Relaxed structures: InAs/AlSb on In0.9Ga0.1As(110)

Each layer is strained to the substrate's lattice, and an alloy is one quasirandom cell.

Bulk InAs, strained in its (110) plane (InAs), relaxed in r2SCAN+rVV10:
{"group": "Imm2", "cell": {"a": 4.273, "b": 4.327, "c": 6.043}, "sites": [["As", "2b", 0, 0.5, 0.2489], ["In", "2a", 0, 0, 0.0011]]}

Bulk AlSb, strained in its (110) plane (AlSb), relaxed in r2SCAN+rVV10:
{"group": "Imm2", "cell": {"a": 4.273, "b": 4.417, "c": 6.043}, "sites": [["Al", "2a", 0, 0, 0.0028], ["Sb", "2b", 0, 0.5, 0.2472]]}

A superlattice of the two layers (8 Al, 8 As, 8 In and 8 Sb atoms), relaxed in r2SCAN:
32
Lattice="4.273 0 0 0 6.043 0 0 0 34.9748" pbc="T T T"
As 2.137 4.426 1.032
In 0 5.955 1.093
In 2.137 2.926 3.209
As 0 1.402 3.255
As 2.137 4.424 5.381
In 0 5.951 5.418
As 0 1.407 7.582
In 2.137 2.934 7.556
As 2.137 4.428 9.725
In 0 5.955 9.75
As 0 1.402 11.925
In 2.137 2.93 11.888
As 2.137 4.424 14.052
In 0 5.947 14.098
In 2.137 2.934 16.213
As 0 1.404 16.275
Al 0 0.121 18.356
Sb 2.137 4.627 18.455
Sb 0 1.59 20.588
Al 2.137 3.136 20.644
Al 0 0.114 22.806
Sb 2.137 4.613 22.847
Sb 0 1.588 25.021
Al 2.136 3.132 25.05
Al 0 0.11 27.231
Sb 2.137 4.61 27.26
Sb 0 1.592 29.435
Al 2.137 3.135 29.475
Al 0 0.114 31.637
Sb 2.137 4.611 31.693
Sb 0 1.605 33.826
Al 2.137 3.142 33.925
